Relaxed structures from a DFT study of N on O's site in amorphous Ga-Zn oxide (Ga:Zn = 1:5)

They can include metastable forms and reference structures, such as a clean host or a free molecule. Learned potentials proposed many of the starting structures, and made any amorphous part.

A periodic cell (Ga12NO77Zn60, charge +1), relaxed in r2SCAN:
150
Lattice="12.4633 0 0 0 12.4633 0 0 0 12.4633" pbc="T T T"
O 7.277 3.194 0.089
O 2.269 4.51 0.092
O 7.314 7.104 0.41
O 6.378 0.025 0.551
O 3.019 11.91 0.84
Zn 0.527 4.989 0.925
O 4.622 2.609 1.031
Zn 11.987 7.411 1.004
O 5.254 9.592 1.018
O 3.261 7.046 1.052
Zn 7.383 9.01 1.09
O 0.255 9.242 1.062
Zn 2.738 2.916 1.197
O 11.871 3.473 1.2
O 10.115 7.958 1.165
Zn 10.762 9.892 1.203
Zn 7.421 1.529 1.254
Zn 10.324 0.463 1.549
Zn 9.944 3.838 1.474
Zn 4.891 11.633 1.472
Zn 6.22 5.973 1.565
Ga 4.289 8.323 1.94
O 12.244 0.677 1.964
O 9.251 2.006 2.042
Zn 1.741 0.253 2.057
O 0.41 6.333 2.421
Zn 1.465 9.586 2.412
O 10.402 11.179 2.629
Zn 2.33 6.429 2.7
O 2.031 2.081 2.806
Zn 0.087 2.487 2.758
Zn 5.36 2.984 2.814
O 9.758 5.19 2.885
Zn 9.517 7.145 2.949
O 5.58 7.419 2.906
O 8.108 8.877 2.885
O 6.084 4.762 3.031
O 6.865 1.682 3.131
O 2.872 8.538 3.095
O 1.328 11.218 3.354
O 4.694 11.532 3.407
Zn 12.005 11.979 3.571
Zn 9.542 9.85 3.789
O 2.997 5.067 3.856
Zn 8.648 1.918 3.958
Zn 5.581 0.666 4.105
Ga 6.905 8.044 4.05
O 10.783 8.182 4.131
O 11.353 2.89 4.152
Zn 12.204 6.842 4.231
Zn 7.502 4.779 4.326
Ga 10.424 4.435 4.448
Zn 4.781 5.532 4.395
Zn 2.953 11.388 4.365
Zn 2.777 2.174 4.621
O 4.698 2.449 4.615
O 8.013 6.656 4.582
Zn 3.059 8.131 5.036
O 8.834 3.64 5.101
O 1.409 7.071 5.22
Zn 5.394 10.498 5.153
O 11.946 0.272 5.396
Zn 1.844 5.057 5.43
O 6.695 9.158 5.46
O 3.538 9.928 5.523
O 2.665 0.392 5.627
O 11.368 5.537 5.58
O 4.51 7.012 5.614
O 8.875 0.903 5.698
O 9.689 10.267 5.696
Zn 12.119 2.316 5.816
O 1.493 3.136 5.786
Zn 10.219 12.06 5.82
O 5.809 12.301 5.831
O 6.111 4.671 5.955
Zn 10.677 8.491 6.052
Zn 5.605 2.792 6.378
Zn 0.995 12.377 6.538
Zn 8.146 6.53 6.555
Zn 9.07 2.614 6.828
Zn 8.133 9.567 6.771
Zn 4.198 0.244 6.891
Zn 7.402 0.159 6.865
N 6.635 5.492 7.11
Zn 1.034 7.279 7.115
Ga 5.3 6.97 7.228
O 10.982 3.033 7.312
O 9.152 7.913 7.266
Zn 3.054 9.964 7.384
O 7.215 2.108 7.504
Zn 2.23 2.584 7.503
Zn 11.747 4.918 7.456
O 1.405 5.363 7.48
O 11.857 8.253 7.543
O 4.18 2.103 7.551
O 1.339 10.963 7.813
O 7.382 10.933 7.881
O 0.951 1.247 8.087
O 2.399 8.298 8.115
O 4.296 11.224 8.119
O 5.405 8.484 8.325
O 4.366 5.849 8.526
Zn 0.569 9.431 8.603
Ga 5.81 10.329 8.626
Ga 2.657 5.224 8.826
Zn 10.388 7.469 8.827
Zn 11.807 2.079 8.882
Zn 6.082 4.759 8.913
O 11.475 5.823 9.172
Zn 1.858 12.257 9.159
O 2.578 3.469 9.349
O 10.712 0.531 9.396
Zn 7.073 1.981 9.426
Zn 3.717 7.753 9.384
Zn 4.069 2.094 9.51
O 8.845 2.868 10.002
O 3.286 0.545 10.232
O 5.58 3.074 10.219
O 7.297 5.355 10.273
O 0.392 8.701 10.295
O 2.357 6.217 10.39
Zn 0.443 6.835 10.37
O 7.778 0.428 10.455
O 9.47 7.768 10.482
O 5.834 10.617 10.484
Ga 9.452 1.208 10.552
O 12.131 3.129 10.566
Zn 11.158 4.805 10.851
Zn 11.551 12.071 10.866
Zn 1.574 3.4 10.992
O 1.01 11.678 10.994
O 4.595 7.581 11.089
Ga 8.233 4.093 11.228
Zn 9.48 9.471 11.167
Zn 6.282 6.607 11.264
Ga 7.03 11.608 11.544
Zn 5.126 9.307 11.591
Zn 0.435 9.891 11.716
Ga 2.403 0.239 11.786
O 10.932 10.51 11.804
Ga 3.384 6.018 12.008
O 12.181 6.123 12.013
O 10.483 0.945 12.086
Ga 5.504 3.422 12.113
O 9.624 4.869 12.148
Zn 9.256 6.854 12.193
O 8.049 10.214 12.209
O 1.612 1.845 12.292
Zn 12.072 2.069 12.331
O 5.1 5.232 12.317

A periodic cell (Ga12NO77Zn60, charge +1), relaxed in HSE06:
150
Lattice="12.4633 0 0 0 12.4633 0 0 0 12.4633" pbc="T T T"
O 7.273 3.2 0.091
O 2.264 4.512 0.092
O 7.312 7.107 0.41
O 6.374 0.021 0.551
O 3.01 11.921 0.829
Zn 0.518 4.993 0.917
O 4.628 2.626 1.033
Zn 11.995 7.414 1.006
O 5.232 9.593 1.011
O 3.274 7.035 1.054
Zn 7.376 9.008 1.095
O 0.264 9.242 1.06
Zn 2.743 2.91 1.186
O 11.865 3.475 1.198
O 10.122 7.951 1.17
Zn 10.773 9.885 1.193
Zn 7.409 1.532 1.256
Zn 9.941 3.84 1.48
Zn 4.879 11.632 1.468
Zn 10.333 0.466 1.552
Zn 6.203 5.979 1.565
Ga 4.288 8.319 1.936
O 12.242 0.679 1.977
O 9.247 1.995 2.042
Zn 1.737 0.263 2.053
O 0.414 6.329 2.418
Zn 1.47 9.592 2.412
O 10.414 11.169 2.624
Zn 2.331 6.429 2.704
O 2.032 2.088 2.8
Zn 0.085 2.489 2.751
Zn 5.368 2.995 2.821
O 9.753 5.186 2.898
O 5.595 7.441 2.89
O 8.114 8.883 2.886
O 6.086 4.773 3.039
Zn 9.525 7.15 2.957
O 6.861 1.685 3.132
O 2.872 8.53 3.084
O 1.339 11.223 3.346
O 4.695 11.542 3.404
Zn 12.015 11.971 3.571
Zn 9.551 9.852 3.791
O 3.002 5.074 3.867
Zn 8.639 1.912 3.959
Ga 6.911 8.052 4.045
Zn 5.578 0.67 4.11
O 10.787 8.182 4.143
O 11.364 2.896 4.155
Zn 12.204 6.839 4.231
Zn 7.512 4.793 4.322
Zn 4.783 5.518 4.413
Zn 2.959 11.386 4.368
Ga 10.426 4.427 4.451
Zn 2.776 2.17 4.618
O 4.699 2.45 4.618
O 8.009 6.665 4.583
Zn 3.069 8.127 5.029
O 8.834 3.637 5.094
O 1.412 7.071 5.213
Zn 5.394 10.505 5.151
O 11.947 0.261 5.4
Zn 1.84 5.054 5.431
O 6.704 9.172 5.443
O 3.54 9.926 5.518
O 2.666 0.389 5.629
O 11.369 5.528 5.576
O 4.53 7.021 5.606
O 8.876 0.897 5.705
O 9.693 10.273 5.699
Zn 12.121 2.315 5.816
O 1.497 3.132 5.789
Zn 10.224 12.064 5.846
O 5.814 12.305 5.831
O 6.119 4.678 5.975
Zn 10.673 8.507 6.065
Zn 5.603 2.79 6.384
Zn 8.14 6.537 6.55
Zn 0.999 12.371 6.541
Zn 9.063 2.611 6.82
Zn 8.132 9.573 6.766
Zn 4.202 0.241 6.891
Zn 7.398 0.16 6.873
N 6.624 5.496 7.099
Zn 1.039 7.276 7.103
Ga 5.294 6.969 7.226
O 10.98 3.032 7.312
O 9.147 7.914 7.269
Zn 3.057 9.972 7.379
O 7.214 2.106 7.517
Zn 2.229 2.571 7.503
Zn 11.748 4.914 7.456
O 1.405 5.362 7.483
O 11.863 8.253 7.548
O 4.178 2.097 7.554
O 1.343 10.961 7.819
O 7.384 10.928 7.889
O 0.939 1.245 8.084
O 2.414 8.29 8.086
O 4.312 11.215 8.112
O 5.415 8.476 8.323
O 4.358 5.846 8.515
Zn 0.589 9.412 8.595
Ga 5.815 10.32 8.629
Ga 2.655 5.219 8.823
Zn 10.373 7.459 8.822
Zn 11.792 2.071 8.881
Zn 6.086 4.779 8.912
O 11.474 5.829 9.171
Zn 1.831 12.261 9.168
O 2.575 3.469 9.345
O 10.696 0.525 9.399
Zn 7.077 1.98 9.441
Zn 3.714 7.742 9.376
Zn 4.062 2.095 9.51
O 8.842 2.861 10.024
O 3.276 0.544 10.229
O 5.576 3.064 10.229
O 7.288 5.35 10.284
O 0.509 8.702 10.303
O 2.363 6.198 10.389
Zn 0.447 6.84 10.376
O 7.78 0.422 10.468
O 9.479 7.773 10.486
O 5.83 10.614 10.483
Ga 9.449 1.202 10.56
O 12.128 3.132 10.563
Zn 11.154 4.81 10.847
Zn 11.532 12.057 10.869
Zn 1.571 3.404 10.989
O 0.996 11.694 10.998
O 4.588 7.585 11.084
Ga 8.227 4.094 11.235
Zn 9.448 9.481 11.156
Zn 6.277 6.611 11.274
Ga 7.016 11.607 11.545
Zn 5.095 9.316 11.588
Zn 0.441 9.894 11.712
Ga 2.395 0.244 11.778
O 10.932 10.482 11.785
Ga 3.382 6.015 12.007
O 12.175 6.127 12.01
O 10.491 0.935 12.083
Ga 5.505 3.427 12.111
O 9.618 4.868 12.144
Zn 9.258 6.855 12.195
O 8.031 10.214 12.207
O 1.61 1.847 12.287
Zn 12.068 2.082 12.323
O 5.095 5.232 12.313

A periodic cell (Ga12O78Zn60), relaxed in r2SCAN:
150
Lattice="12.4633 0 0 0 12.4633 0 0 0 12.4633" pbc="T T T"
O 2.294 4.578 0.103
O 7.275 3.167 0.181
O 7.364 7.077 0.436
O 6.382 0.004 0.579
Zn 0.517 5.001 0.911
Zn 12.09 7.485 0.874
O 0.42 9.272 0.85
O 3.008 11.969 0.918
O 3.233 7.135 0.995
Zn 7.323 8.992 1.033
O 5.233 9.61 1.001
Zn 10.947 9.974 1.029
O 4.61 2.613 1.129
O 10.218 7.983 1.08
Zn 7.434 1.482 1.297
Zn 2.733 3.01 1.265
O 11.883 3.491 1.305
Zn 9.948 3.795 1.513
Zn 6.2 5.941 1.486
Zn 4.87 11.652 1.485
Zn 10.351 0.432 1.57
Ga 4.284 8.35 1.923
Zn 1.727 0.296 2.117
O 12.242 0.715 2.086
O 9.259 1.98 2.137
Zn 1.52 9.63 2.292
O 0.363 6.38 2.382
Zn 2.279 6.491 2.593
O 10.488 11.122 2.57
Zn 9.625 7.181 2.793
O 8.151 8.767 2.825
O 2.056 2.115 2.863
Zn 0.093 2.503 2.876
Zn 5.372 3.007 2.888
O 5.554 7.402 2.913
O 6.149 4.775 3.03
O 9.66 5.158 2.979
O 2.873 8.557 3.095
O 6.843 1.664 3.169
O 1.331 11.182 3.335
O 4.667 11.554 3.446
Zn 12.019 11.937 3.639
O 3.067 5.129 3.655
Zn 9.571 9.833 3.69
Zn 7.815 4.876 3.936
Zn 8.609 1.89 4.027
Ga 6.935 8.05 4.028
Zn 5.551 0.668 4.13
Zn 4.808 5.764 4.118
O 10.778 8.163 4.088
Zn 12.2 6.831 4.218
O 11.431 2.888 4.347
Zn 2.897 11.354 4.404
Ga 10.434 4.391 4.583
Zn 2.798 2.124 4.679
O 4.739 2.507 4.728
O 7.872 6.635 4.712
Zn 3.09 8.075 5.022
O 8.763 3.64 5.107
Zn 5.384 10.552 5.129
O 1.437 6.999 5.182
Zn 1.963 5.078 5.3
O 6.683 9.225 5.375
O 11.971 0.122 5.469
O 3.561 9.884 5.511
O 11.301 5.621 5.61
O 9.62 10.265 5.609
O 2.612 0.35 5.667
O 1.642 3.263 5.738
O 4.484 6.864 5.66
O 8.829 0.885 5.777
Zn 10.207 12.049 5.821
O 5.735 12.372 5.913
Zn 12.2 2.296 6.021
Zn 10.594 8.465 6.001
Zn 5.572 2.442 6.464
Zn 8.044 6.56 6.638
Zn 8.1 9.573 6.718
Zn 0.98 12.344 6.779
Zn 7.386 0.106 6.922
Zn 8.994 2.641 6.878
Zn 4.062 0.15 6.973
Zn 0.926 7.208 7.062
O 9.11 7.951 7.267
Zn 3.067 9.809 7.341
O 10.801 3.165 7.375
O 6.61 5.67 7.387
Ga 5.165 6.878 7.35
Zn 2.196 2.685 7.531
Zn 11.682 4.957 7.496
O 11.809 8.276 7.463
O 4.083 2.009 7.641
O 7.148 2.108 7.575
O 1.29 5.338 7.552
O 0.622 1.586 7.689
O 7.316 10.876 7.88
O 2.29 8.202 8.039
O 1.482 10.966 8.003
O 4.257 11.143 8.202
O 5.199 8.479 8.304
O 4.315 5.643 8.499
Zn 0.514 9.426 8.559
Ga 5.803 10.226 8.71
Zn 10.349 7.556 8.847
Zn 11.688 2.166 8.921
Ga 2.575 5.264 8.863
Zn 6.003 4.769 9.06
O 11.378 5.879 9.196
O 10.724 0.543 9.44
O 2.53 3.482 9.4
Zn 7.048 1.942 9.537
Zn 3.99 2.089 9.593
Zn 3.442 8.03 9.601
Zn 2.726 11.344 9.582
O 8.819 2.797 10.091
O 0.027 8.739 10.238
O 5.551 3.033 10.305
Zn 0.377 6.893 10.323
O 3.488 0.49 10.429
O 7.308 5.298 10.358
O 2.306 6.309 10.391
O 7.775 0.356 10.486
O 9.319 7.792 10.458
O 5.875 10.493 10.534
Ga 9.456 1.124 10.633
O 12.104 3.167 10.608
O 2.914 9.675 10.685
Zn 11.113 4.831 10.848
Zn 11.687 12.013 10.78
Zn 1.542 3.467 11.046
O 4.65 7.484 11.099
Zn 9.501 9.491 11.148
O 1.07 11.717 11.081
Zn 6.355 6.682 11.242
Ga 8.238 4.044 11.308
Zn 1.071 9.76 11.506
Zn 4.608 9.455 11.592
Ga 7.016 11.525 11.582
O 10.819 10.647 11.73
Ga 2.383 0.316 11.856
Ga 3.46 6.095 11.962
O 12.19 6.107 11.979
O 10.479 1.012 12.166
Ga 5.496 3.392 12.189
O 9.626 4.852 12.215
Zn 9.277 6.867 12.167
O 8.091 10.217 12.283
O 1.601 1.922 12.351
Zn 12.06 2.103 12.376
O 5.114 5.201 12.391

A periodic cell (Ga12NO77Zn60, net moment 1 μB), relaxed in r2SCAN:
150
Lattice="12.4633 0 0 0 12.4633 0 0 0 12.4633" pbc="T T T"
O 2.208 4.365 0.107
O 7.29 3.239 0.155
O 7.263 7.057 0.438
O 6.417 0.003 0.617
O 2.963 11.808 0.833
O 5.176 9.582 0.881
Zn 0.509 4.926 0.972
O 3.236 6.954 0.975
O 0.197 9.144 0.953
O 4.623 2.556 1.146
Zn 11.914 7.313 1.052
Zn 7.247 9.011 1.092
Zn 2.731 2.781 1.186
O 11.88 3.393 1.207
O 10.037 7.892 1.237
Zn 10.728 9.815 1.201
Zn 7.426 1.548 1.288
Zn 4.854 11.565 1.397
Zn 9.955 3.775 1.472
Zn 10.291 0.389 1.558
Zn 6.4 5.991 1.744
Ga 4.257 8.281 1.789
Zn 1.695 0.191 2.035
O 12.201 0.588 1.969
O 9.267 1.964 2.033
Zn 1.449 9.529 2.261
O 0.436 6.31 2.438
O 10.395 11.095 2.616
Zn 2.365 6.383 2.696
O 1.951 2.015 2.779
Zn 0.013 2.393 2.778
O 5.566 7.521 2.827
Zn 5.385 3.043 2.887
O 9.99 5.124 2.868
O 7.864 9.309 2.888
Zn 9.56 7.014 3.01
O 2.868 8.523 2.987
O 6.115 4.789 3.127
O 6.898 1.717 3.165
O 1.299 11.103 3.295
O 4.691 11.469 3.352
Zn 11.993 11.88 3.566
Zn 9.493 9.806 3.804
O 3.01 5.037 3.887
Ga 6.911 8.135 3.945
Zn 5.574 0.629 3.974
Zn 8.683 1.989 3.968
O 11.261 2.737 4.176
O 8.03 6.744 4.228
O 10.744 8.145 4.191
Zn 12.236 6.872 4.26
Zn 2.925 11.265 4.3
Ga 10.489 4.379 4.471
Zn 2.703 2.122 4.565
O 4.614 2.299 4.556
Zn 7.472 4.944 4.624
Zn 4.758 5.424 4.554
Zn 3.151 8.084 4.915
Zn 5.433 10.555 5.03
O 8.859 3.698 5.136
O 1.508 7.044 5.15
O 11.916 0.178 5.376
Zn 1.74 4.987 5.389
O 2.564 0.31 5.484
O 11.581 5.413 5.534
O 6.679 9.136 5.533
O 3.619 9.878 5.501
O 4.673 7.101 5.602
O 8.893 0.929 5.687
O 1.441 3.07 5.749
O 9.612 10.243 5.714
Zn 12.088 2.226 5.836
Zn 10.173 12.028 5.791
O 5.804 12.322 5.764
O 5.978 4.488 5.877
Zn 10.562 8.407 6.128
Zn 5.572 2.668 6.31
Zn 0.963 12.284 6.507
Zn 4.113 0.335 6.666
Zn 7.392 0.238 6.806
Zn 9.081 2.635 6.84
Ga 5.765 8.008 6.752
Zn 1.218 7.223 7.056
Zn 8.262 9.664 7.063
O 10.997 3.006 7.334
O 12.025 8.181 7.351
Zn 3.148 9.904 7.382
O 4.12 2.113 7.514
O 7.226 2.122 7.503
Zn 2.175 2.567 7.486
Zn 11.792 4.899 7.479
O 1.415 5.288 7.478
Zn 5.83 5.324 7.544
O 9.323 8.189 7.701
N 6.876 6.891 7.781
O 1.366 10.886 7.758
O 7.27 11.068 7.887
O 0.945 1.167 8.031
O 5.056 9.02 8.133
O 4.061 11.531 8.098
O 2.378 8.283 8.217
O 4.306 5.762 8.517
Zn 0.635 9.356 8.538
Ga 5.625 10.75 8.65
Ga 2.664 5.117 8.842
Zn 11.825 2 8.876
Zn 10.832 7.671 8.95
Zn 2.059 12.174 9.014
Zn 8.192 7.034 9.111
O 11.509 5.791 9.204
Zn 3.927 7.613 9.18
O 10.706 0.469 9.39
Zn 7.059 2.05 9.425
O 2.513 3.367 9.357
Zn 4.06 2.043 9.48
O 8.863 2.84 10.034
O 12.396 8.543 10.112
O 3.183 0.549 10.276
O 7.525 5.446 10.277
O 7.796 0.389 10.425
O 5.556 2.655 10.445
O 2.364 6.126 10.41
Zn 0.535 6.738 10.41
Ga 9.451 1.166 10.542
O 9.38 7.665 10.497
O 5.594 10.897 10.488
O 12.094 3.049 10.576
Zn 11.169 4.757 10.864
O 4.747 7.599 10.925
Zn 11.533 11.987 10.852
Zn 1.549 3.229 11.002
O 0.952 11.466 10.966
Zn 9.318 9.426 11.144
Ga 8.239 4.074 11.247
Zn 6.198 6.388 11.238
Zn 5.273 9.3 11.421
Ga 6.946 11.677 11.523
Zn 0.246 9.716 11.575
Ga 2.294 0.077 11.764
O 10.777 10.423 11.779
Ga 3.328 5.821 12.006
O 12.196 6.079 12.041
O 7.723 10.03 11.967
O 10.467 0.84 12.082
Ga 5.488 3.278 12.166
O 9.66 4.816 12.188
O 5.025 5.084 12.179
O 1.542 1.694 12.318
Zn 12.026 1.991 12.344
Zn 9.16 6.757 12.285

A periodic cell (Ga12NO77Zn60, net moment 1 μB), relaxed in HSE06:
150
Lattice="12.4633 0 0 0 12.4633 0 0 0 12.4633" pbc="T T T"
O 7.269 3.247 0.146
O 2.169 4.35 0.113
O 7.273 7.047 0.47
O 6.41 0.002 0.615
O 2.955 11.807 0.821
O 0.215 9.145 0.943
O 5.164 9.573 0.878
Zn 0.477 4.925 0.971
O 3.267 6.91 0.972
Zn 11.929 7.321 1.049
O 4.62 2.577 1.139
Zn 7.238 9.023 1.104
Zn 2.729 2.771 1.176
O 11.865 3.385 1.209
O 10.05 7.892 1.238
Zn 10.745 9.81 1.197
Zn 7.411 1.556 1.287
Zn 4.847 11.555 1.396
Zn 9.947 3.772 1.476
Zn 10.299 0.39 1.562
Ga 4.265 8.252 1.771
Zn 6.521 6.041 1.872
Zn 1.692 0.196 2.026
O 12.201 0.585 1.979
O 9.258 1.952 2.032
Zn 1.472 9.539 2.246
O 0.437 6.308 2.435
O 10.413 11.087 2.615
Zn 2.365 6.373 2.695
O 1.952 2.015 2.775
Zn 0.012 2.389 2.773
O 5.583 7.562 2.835
Zn 5.386 3.053 2.88
O 9.991 5.12 2.872
O 7.875 9.33 2.895
Zn 9.581 7.014 3.011
O 2.873 8.499 2.959
O 6.889 1.723 3.161
O 6.118 4.789 3.163
O 1.316 11.103 3.284
O 4.696 11.479 3.351
Zn 12.01 11.87 3.565
Zn 9.509 9.815 3.81
O 3.012 5.042 3.903
Zn 5.568 0.64 3.981
Zn 8.669 1.986 3.965
Ga 6.923 8.168 3.954
O 11.274 2.745 4.18
O 8.003 6.737 4.166
O 10.743 8.142 4.202
Zn 12.241 6.871 4.265
Zn 2.934 11.268 4.3
Ga 10.494 4.375 4.469
Zn 2.704 2.123 4.562
O 4.615 2.309 4.554
Zn 4.757 5.416 4.581
Zn 7.471 4.947 4.664
Zn 3.161 8.086 4.895
Zn 5.43 10.566 5.036
O 8.865 3.7 5.133
O 1.514 7.051 5.147
O 11.921 0.172 5.374
Zn 1.74 4.989 5.396
O 2.569 0.31 5.482
O 11.575 5.413 5.529
O 6.68 9.143 5.538
O 3.621 9.877 5.496
O 4.682 7.111 5.592
O 8.895 0.924 5.684
O 9.621 10.252 5.722
Zn 12.095 2.233 5.837
O 1.449 3.07 5.753
Zn 10.183 12.037 5.809
O 5.804 12.33 5.765
O 5.982 4.493 5.912
Zn 10.569 8.424 6.141
Zn 5.567 2.67 6.312
Zn 0.97 12.285 6.502
Zn 4.111 0.332 6.671
Ga 5.762 8.011 6.745
Zn 7.391 0.242 6.803
Zn 9.078 2.633 6.828
Zn 1.233 7.223 7.051
Zn 8.277 9.675 7.077
O 10.995 3.008 7.332
O 12.036 8.174 7.346
Zn 3.152 9.912 7.38
O 4.116 2.11 7.51
O 7.232 2.117 7.506
Zn 2.175 2.563 7.489
Zn 11.784 4.905 7.477
O 1.405 5.289 7.486
Zn 5.822 5.324 7.579
O 9.331 8.201 7.715
N 6.881 6.898 7.771
O 1.364 10.886 7.753
O 7.273 11.074 7.89
O 0.935 1.171 8.024
O 5.072 9.024 8.125
O 4.071 11.526 8.095
O 2.388 8.289 8.21
O 4.274 5.776 8.496
Zn 0.647 9.342 8.521
Ga 5.63 10.749 8.645
Zn 11.812 1.996 8.87
Ga 2.65 5.121 8.85
Zn 10.836 7.683 8.953
Zn 2.02 12.175 9.019
Zn 8.204 7.015 9.116
O 11.488 5.793 9.204
Zn 3.938 7.618 9.178
O 10.699 0.469 9.393
Zn 7.077 2.024 9.429
O 2.516 3.372 9.358
Zn 4.053 2.031 9.475
O 8.86 2.838 10.056
O 12.402 8.547 10.103
O 3.162 0.542 10.267
O 7.517 5.46 10.293
O 7.821 0.377 10.437
O 5.562 2.586 10.443
O 2.339 6.122 10.414
Zn 0.512 6.735 10.41
O 9.375 7.678 10.506
O 5.605 10.912 10.478
Ga 9.461 1.17 10.553
O 12.089 3.046 10.573
Zn 11.156 4.753 10.86
O 4.776 7.629 10.905
Zn 11.517 11.975 10.851
Zn 1.541 3.216 10.995
O 0.943 11.468 10.958
Zn 9.298 9.439 11.141
Ga 8.226 4.081 11.25
Zn 6.178 6.378 11.29
Zn 5.274 9.323 11.419
Ga 6.944 11.684 11.525
Zn 0.243 9.716 11.566
Ga 2.287 0.069 11.754
O 10.773 10.413 11.776
O 4.958 5.03 12.036
Ga 3.289 5.781 12.001
O 12.177 6.079 12.04
O 7.711 10.037 11.975
O 10.479 0.834 12.082
Ga 5.475 3.262 12.138
O 9.648 4.812 12.188
O 1.539 1.681 12.312
Zn 12.027 1.998 12.342
Zn 9.167 6.761 12.283

A periodic cell (Ga12NO77Zn60, charge -1), relaxed in r2SCAN:
150
Lattice="12.4633 0 0 0 12.4633 0 0 0 12.4633" pbc="T T T"
O 7.234 3.228 0.094
O 2.124 4.343 0.115
O 7.297 6.915 0.377
O 6.416 12.459 0.629
O 5.024 9.657 0.757
O 3.207 6.889 0.939
O 2.912 11.848 0.861
Zn 0.457 4.947 0.993
O 0.157 9.167 0.986
O 4.569 2.495 1.114
Zn 11.894 7.322 1.115
Zn 2.687 2.755 1.164
O 11.829 3.405 1.191
O 10.015 7.894 1.233
Zn 7.123 8.899 1.183
Zn 10.651 9.821 1.187
Zn 7.399 1.574 1.278
Zn 9.911 3.843 1.442
Zn 4.821 11.569 1.388
Zn 10.25 0.459 1.616
Ga 4.217 8.276 1.642
Zn 6.598 5.983 1.874
O 12.17 0.614 2.002
O 9.226 2.05 2.035
Zn 1.659 0.216 2.073
Zn 1.453 9.513 2.274
O 0.483 6.332 2.456
O 5.732 7.721 2.499
O 10.361 11.119 2.594
Zn 2.425 6.34 2.715
O 1.898 2.057 2.791
Zn 12.412 2.426 2.79
O 10.069 5.207 2.825
Zn 5.336 3.065 2.856
O 2.91 8.511 2.93
O 7.852 9.248 2.946
O 6.866 1.762 3.148
O 5.899 4.82 3.055
Zn 9.49 7.068 3.051
O 1.293 11.091 3.308
O 4.714 11.476 3.35
Zn 11.974 11.847 3.557
Zn 9.433 9.84 3.804
Zn 5.558 0.657 3.968
Zn 8.58 2.224 3.984
O 3.063 5.103 4.011
Ga 6.764 8.1 4.023
O 7.906 6.68 4.125
O 11.186 2.801 4.178
O 10.747 8.154 4.229
Zn 12.294 6.939 4.285
Zn 2.957 11.247 4.274
Ga 10.476 4.479 4.463
Zn 2.689 2.12 4.571
O 4.591 2.317 4.561
Zn 4.894 5.342 4.645
Zn 3.312 8.05 4.839
O 1.601 7.14 5.149
Zn 5.498 10.548 5.063
O 5.115 7.306 5.211
O 11.934 0.248 5.334
O 8.867 3.913 5.264
Zn 1.744 5.003 5.421
O 2.574 0.287 5.47
O 11.676 5.429 5.513
O 3.674 9.858 5.463
Zn 7.657 5.455 5.649
O 6.845 9.231 5.6
O 8.864 1.08 5.651
O 9.724 10.38 5.651
Zn 10.148 12.202 5.708
O 5.819 12.342 5.743
Zn 12.062 2.288 5.813
O 1.43 3.067 5.762
O 5.908 4.549 6.135
Zn 10.659 8.579 6.154
Zn 5.497 2.738 6.34
Zn 0.956 12.302 6.475
Zn 4.12 0.285 6.664
Ga 6.083 7.855 6.75
Zn 7.38 0.345 6.777
Zn 9.076 2.731 6.878
Zn 1.324 7.257 7.048
Zn 8.33 9.846 6.971
N 7.312 6.573 7.32
O 12.111 8.171 7.343
Zn 3.171 9.911 7.321
O 11.015 3.048 7.351
O 4.084 2.043 7.515
O 7.228 2.179 7.535
Zn 2.159 2.552 7.493
Zn 11.826 4.942 7.47
O 1.451 5.317 7.48
O 1.369 10.881 7.714
O 9.468 8.524 7.786
O 7.345 11.201 7.883
O 0.917 1.157 8.033
O 4.146 11.424 8.046
Zn 6.118 5.236 8.085
O 5.364 8.883 8.126
O 2.489 8.324 8.214
O 4.334 5.817 8.418
Zn 0.705 9.341 8.548
Ga 5.73 10.691 8.589
Ga 2.73 5.127 8.828
Zn 8.304 7.108 8.817
Zn 11.803 2.009 8.872
Zn 10.88 7.735 8.958
Zn 1.925 12.146 9.034
Zn 4.068 7.646 9.132
O 11.494 5.818 9.194
O 2.538 3.37 9.348
O 10.72 0.469 9.416
Zn 7.063 1.932 9.434
Zn 4.02 1.947 9.469
O 8.862 2.804 10.009
O 7.265 5.249 10.032
O 12.438 8.527 10.108
O 3.123 0.455 10.25
O 5.534 2.443 10.449
O 2.326 6.092 10.392
Zn 0.512 6.695 10.427
O 9.282 7.591 10.42
O 5.66 10.896 10.421
O 7.844 0.338 10.483
Ga 9.468 1.163 10.572
O 12.069 3.068 10.565
Zn 11.116 4.761 10.835
O 4.807 7.592 10.903
Zn 11.467 11.926 10.876
Zn 1.524 3.244 10.971
O 0.896 11.432 10.978
Ga 8.137 4.059 11.145
Zn 9.2 9.346 11.119
Zn 6.191 6.305 11.247
Zn 5.386 9.285 11.355
Zn 0.196 9.677 11.599
Ga 6.946 11.639 11.554
O 10.69 10.339 11.735
Ga 2.243 0.052 11.768
O 4.901 4.951 11.909
Ga 3.269 5.752 11.979
O 7.626 9.927 12.017
O 10.47 0.817 12.116
Ga 5.428 3.197 12.119
O 9.565 4.806 12.089
O 12.115 6.097 12.059
O 1.507 1.689 12.276
Zn 12.005 2.003 12.337
Zn 9.188 6.757 12.266
